Relaxed structures: Fm-3m Co2FeGa(111) on P63/mmc BN(0001)

3 cells of Co2FeGa(111) on 7 of BN(0001), with [11-2] along [5-4-10]; the film is strained by −4.4% and −4.4% in the plane and +4.8% along its normal. The learned potential PET-MAD placed the film on the substrate, for up to three pairs of terminations. DFT then relaxed up to 6 Å on each side of the interface, with the rest of the substrate held and the rest of the film rigid, and the same atoms of each slab alone.

The interface (42 B, 24 Co, 12 Fe, 12 Ga and 42 N atoms), relaxed in r2SCAN+rVV10:
132
Lattice="-1.2511 6.5011 0 -5.0046 -4.3341 0 0 0 44.8" pbc="T T F"
B -4.988 -2.889 6.592
N -4.988 -1.444 6.592
N -2.486 -1.444 6.592
B -3.737 -0.722 6.592
B -1.234 -0.722 6.592
N -3.737 0.723 6.592
N -1.235 0.723 6.592
B -4.988 1.445 6.592
B -2.486 1.445 6.592
N -4.988 2.89 6.592
N -2.486 2.89 6.592
B -3.737 3.612 6.592
B -1.234 3.612 6.592
N -1.235 5.057 6.592
N -5.014 -2.898 9.915
B -5.014 -1.454 9.915
B -2.512 -1.454 9.915
N -3.763 -0.732 9.915
N -1.261 -0.731 9.915
B -3.763 0.713 9.915
B -1.261 0.713 9.915
N -5.014 1.436 9.915
N -2.512 1.436 9.915
B -5.014 2.88 9.915
B -2.512 2.88 9.915
N -3.763 3.603 9.915
N -1.261 3.603 9.915
B -1.261 5.047 9.915
B -5.005 -2.889 13.284
N -5.005 -1.445 13.284
N -2.502 -1.445 13.284
B -3.753 -0.722 13.284
B -1.251 -0.722 13.284
N -3.753 0.722 13.284
N -1.251 0.722 13.284
B -5.005 1.445 13.284
B -2.502 1.445 13.284
N -5.005 2.889 13.284
N -2.502 2.889 13.284
B -3.753 3.612 13.284
B -1.251 3.612 13.284
N -1.251 5.056 13.284
N -5.005 -2.889 16.52
B -5.005 -1.445 16.52
B -2.502 -1.445 16.52
N -3.753 -0.722 16.52
N -1.251 -0.722 16.52
B -3.753 0.722 16.52
B -1.251 0.722 16.52
N -5.005 1.445 16.52
N -2.502 1.445 16.52
B -5.005 2.889 16.52
B -2.502 2.889 16.52
N -3.753 3.612 16.52
N -1.251 3.612 16.52
B -1.251 5.056 16.52
B -5.003 -2.891 19.78
N -5.004 -1.446 19.778
N -2.501 -1.446 19.783
B -3.752 -0.724 19.781
B -1.251 -0.724 19.78
N -3.752 0.721 19.775
N -1.25 0.72 19.778
B -5.003 1.443 19.78
B -2.501 1.443 19.78
N -5.003 2.888 19.777
N -2.501 2.888 19.785
B -3.752 3.611 19.781
B -1.25 3.611 19.78
N -1.25 5.055 19.782
N -5.001 -2.897 22.851
N -5.003 1.436 22.901
B -4.997 -1.462 22.975
N -3.763 -0.727 22.996
B -3.757 0.709 22.951
B -1.244 0.727 22.988
N -2.504 1.433 22.971
B -5.014 2.878 22.963
N -1.251 -0.715 23.192
B -2.505 2.865 23.181
N -3.765 3.586 23.22
N -1.242 3.6 23.171
B -1.238 5.062 23.155
B -2.527 -1.436 23.344
Co -5.419 -0.666 25.281
Co -1.559 -0.197 25.252
Co -4.129 2.956 25.296
Fe -3.289 -1.444 26.205
Fe -2.031 2.136 26.158
Fe -5.769 1.442 26.261
Co -4.948 -2.893 26.9
Co -3.686 0.711 26.916
Co -2.441 4.299 26.923
Ga -5.359 -0.735 27.806
Ga -1.604 -0.02 27.804
Ga -4.116 2.879 27.813
Co -3.282 -1.456 28.684
Co -5.778 1.431 28.694
Co -2.027 2.148 28.659
Fe -4.949 -2.901 29.504
Fe -3.69 0.708 29.508
Fe -2.445 4.314 29.499
Co -5.364 -0.737 30.331
Co -1.609 -0.015 30.33
Co -4.114 2.875 30.331
Ga -3.279 -1.459 31.176
Ga -5.781 1.43 31.176
Ga -2.028 2.152 31.176
Co -4.947 -2.904 32.032
Co -3.696 0.708 32.032
Co -2.445 4.319 32.032
Fe -5.364 -0.737 32.887
Fe -1.611 -0.015 32.887
Fe -4.113 2.875 32.887
Co -3.279 -1.459 33.742
Co -5.781 1.43 33.742
Co -2.028 2.152 33.742
Ga -4.947 -2.904 34.597
Ga -3.696 0.708 34.597
Ga -2.445 4.319 34.597
Co -5.364 -0.737 35.453
Co -1.611 -0.015 35.453
Co -4.113 2.875 35.453
Fe -3.279 -1.459 36.308
Fe -5.781 1.43 36.308
Fe -2.028 2.152 36.308
Co -4.947 -2.904 37.163
Co -3.696 0.708 37.163
Co -2.445 4.319 37.163
Ga -5.364 -0.737 38.018
Ga -1.611 -0.015 38.018
Ga -4.113 2.875 38.018

The strained slab of Fm-3m Co2FeGa(111) alone (24 Co, 12 Fe and 12 Ga atoms), relaxed in r2SCAN+rVV10:
48
Lattice="-1.2511 6.5011 0 -5.0046 -4.3341 0 0 0 25.92" pbc="T T F"
Co -5.263 -0.774 6.674
Co -1.692 -0.086 6.673
Co -4.133 2.978 6.673
Fe -3.279 -1.461 7.642
Fe -5.781 1.429 7.552
Fe -2.028 2.151 7.552
Co -4.963 -2.919 8.262
Co -3.7 0.727 8.262
Co -2.425 4.311 8.262
Ga -5.351 -0.743 9.169
Ga -1.62 -0.025 9.169
Ga -4.115 2.886 9.169
Co -5.781 1.428 10.019
Co -2.027 2.151 10.019
Co -3.278 -1.461 10.075
Fe -4.952 -2.91 10.862
Fe -3.697 0.712 10.862
Fe -2.439 4.316 10.862
Co -5.364 -0.739 11.688
Co -1.611 -0.017 11.688
Co -4.113 2.874 11.687
Ga -3.279 -1.461 12.532
Ga -5.782 1.429 12.532
Ga -2.028 2.151 12.532
Co -4.947 -2.906 13.388
Co -3.696 0.706 13.388
Co -2.445 4.318 13.388
Fe -5.364 -0.738 14.243
Fe -1.611 -0.016 14.243
Fe -4.113 2.873 14.243
Co -3.279 -1.461 15.098
Co -5.782 1.429 15.098
Co -2.028 2.151 15.098
Ga -4.947 -2.906 15.953
Ga -3.696 0.706 15.953
Ga -2.445 4.318 15.953
Co -5.364 -0.738 16.808
Co -1.611 -0.016 16.808
Co -4.113 2.873 16.808
Fe -3.279 -1.461 17.664
Fe -5.782 1.429 17.664
Fe -2.028 2.151 17.664
Co -4.947 -2.906 18.519
Co -3.696 0.706 18.519
Co -2.445 4.318 18.519
Ga -5.364 -0.738 19.374
Ga -1.611 -0.016 19.374
Ga -4.113 2.873 19.374

The interface (42 B, 24 Co, 12 Fe, 12 Ga and 42 N atoms), relaxed in r2SCAN+rVV10:
132
Lattice="-1.2511 6.5011 0 -5.0046 -4.3341 0 0 0 46.08" pbc="T T F"
B -4.988 -2.889 6.782
N -4.988 -1.444 6.782
N -2.486 -1.444 6.782
B -3.737 -0.722 6.782
B -1.234 -0.722 6.782
N -3.737 0.723 6.782
N -1.235 0.723 6.782
B -4.988 1.445 6.782
B -2.486 1.445 6.782
N -4.988 2.89 6.782
N -2.486 2.89 6.782
B -3.737 3.612 6.782
B -1.234 3.612 6.782
N -1.235 5.057 6.782
N -5.014 -2.898 10.105
B -5.014 -1.454 10.105
B -2.512 -1.454 10.105
N -3.763 -0.732 10.105
N -1.261 -0.731 10.105
B -3.763 0.713 10.105
B -1.261 0.713 10.105
N -5.014 1.436 10.105
N -2.512 1.436 10.105
B -5.014 2.88 10.105
B -2.512 2.88 10.105
N -3.763 3.603 10.105
N -1.261 3.603 10.105
B -1.261 5.047 10.105
B -5.005 -2.889 13.474
N -5.005 -1.445 13.474
N -2.502 -1.445 13.474
B -3.753 -0.722 13.474
B -1.251 -0.722 13.474
N -3.753 0.722 13.474
N -1.251 0.722 13.474
B -5.005 1.445 13.474
B -2.502 1.445 13.474
N -5.005 2.889 13.474
N -2.502 2.889 13.474
B -3.753 3.612 13.474
B -1.251 3.612 13.474
N -1.251 5.056 13.474
N -5.005 -2.889 16.709
B -5.005 -1.445 16.709
B -2.502 -1.445 16.709
N -3.753 -0.722 16.709
N -1.251 -0.722 16.709
B -3.753 0.722 16.709
B -1.251 0.722 16.709
N -5.005 1.445 16.709
N -2.502 1.445 16.709
B -5.005 2.889 16.709
B -2.502 2.889 16.709
N -3.753 3.612 16.709
N -1.251 3.612 16.709
B -1.251 5.056 16.709
B -4.992 -2.869 19.994
N -4.992 -1.425 19.994
N -2.49 -1.425 19.994
B -3.741 -0.702 19.993
B -1.24 -0.701 19.994
N -3.741 0.743 19.995
N -1.239 0.744 19.994
B -4.992 1.465 19.994
B -2.49 1.466 19.994
N -4.992 2.91 19.994
N -2.489 2.91 19.995
B -3.741 3.632 19.994
B -1.238 3.633 19.994
N -1.239 5.077 19.994
N -1.23 -0.686 23.236
N -4.984 -2.854 23.271
B -4.985 -1.409 23.275
B -2.481 -1.407 23.259
N -3.733 -0.686 23.271
B -3.733 0.757 23.282
B -1.229 0.757 23.267
N -4.984 1.48 23.276
N -2.482 1.481 23.286
B -4.984 2.926 23.275
B -2.482 2.927 23.273
N -3.733 3.649 23.267
N -1.232 3.647 23.259
B -1.232 5.091 23.257
Ga -3.108 -1.934 26.559
Ga -5.605 0.962 26.559
Ga -1.863 1.677 26.556
Co -5.197 -1.209 27.434
Co -1.441 -0.488 27.433
Co -3.943 2.404 27.445
Fe -4.779 -3.375 28.124
Fe -3.527 0.234 28.123
Fe -2.275 3.848 28.126
Co -3.11 -1.932 29.053
Co -5.611 0.959 29.053
Co -1.86 1.68 29.053
Ga -5.195 -1.209 29.894
Ga -1.441 -0.487 29.894
Ga -3.943 2.403 29.899
Co -4.778 -3.376 30.724
Co -3.526 0.235 30.724
Co -2.275 3.848 30.724
Fe -3.108 -1.932 31.555
Fe -5.611 0.958 31.555
Fe -1.857 1.68 31.555
Co -5.193 -1.21 32.385
Co -1.439 -0.488 32.385
Co -3.942 2.402 32.385
Ga -4.776 -3.377 33.24
Ga -3.525 0.235 33.24
Ga -2.273 3.846 33.24
Co -3.107 -1.932 34.095
Co -5.61 0.957 34.095
Co -1.856 1.679 34.095
Fe -5.193 -1.21 34.95
Fe -1.439 -0.488 34.95
Fe -3.942 2.402 34.95
Co -4.776 -3.377 35.806
Co -3.525 0.235 35.806
Co -2.273 3.846 35.806
Ga -3.107 -1.932 36.661
Ga -5.61 0.957 36.661
Ga -1.856 1.679 36.661
Co -5.193 -1.21 37.516
Co -1.439 -0.488 37.516
Co -3.942 2.402 37.516
Fe -4.776 -3.377 38.371
Fe -3.525 0.235 38.371
Fe -2.273 3.846 38.371
Co -3.107 -1.932 39.227
Co -5.61 0.957 39.227
Co -1.856 1.679 39.227

The strained slab of Fm-3m Co2FeGa(111) alone (24 Co, 12 Fe and 12 Ga atoms), relaxed in r2SCAN+rVV10:
48
Lattice="-1.2511 6.5011 0 -5.0046 -4.3341 0 0 0 25.92" pbc="T T F"
Ga -3.109 -1.932 6.708
Ga -5.612 0.958 6.708
Ga -1.858 1.68 6.708
Co -5.197 -1.209 7.595
Co -1.443 -0.486 7.595
Co -3.946 2.403 7.595
Fe -4.78 -3.376 8.275
Fe -3.529 0.236 8.275
Fe -2.277 3.848 8.275
Co -3.111 -1.931 9.205
Co -5.613 0.958 9.205
Co -1.86 1.681 9.205
Ga -5.196 -1.209 10.047
Ga -1.442 -0.487 10.047
Ga -3.945 2.403 10.047
Co -4.779 -3.376 10.873
Co -3.528 0.236 10.873
Co -2.276 3.847 10.874
Fe -3.11 -1.932 11.705
Fe -5.612 0.958 11.705
Fe -1.859 1.68 11.705
Co -5.194 -1.21 12.532
Co -1.441 -0.487 12.532
Co -3.943 2.402 12.532
Ga -4.777 -3.377 13.388
Ga -3.526 0.235 13.388
Ga -2.275 3.847 13.388
Co -3.109 -1.932 14.243
Co -5.611 0.957 14.243
Co -1.858 1.68 14.243
Fe -5.194 -1.21 15.098
Fe -1.441 -0.487 15.098
Fe -3.943 2.402 15.098
Co -4.777 -3.377 15.953
Co -3.526 0.235 15.953
Co -2.275 3.847 15.953
Ga -3.109 -1.932 16.808
Ga -5.611 0.957 16.808
Ga -1.858 1.68 16.808
Co -5.194 -1.21 17.664
Co -1.441 -0.487 17.664
Co -3.943 2.402 17.664
Fe -4.777 -3.377 18.519
Fe -3.526 0.235 18.519
Fe -2.275 3.847 18.519
Co -3.109 -1.932 19.374
Co -5.611 0.957 19.374
Co -1.858 1.68 19.374
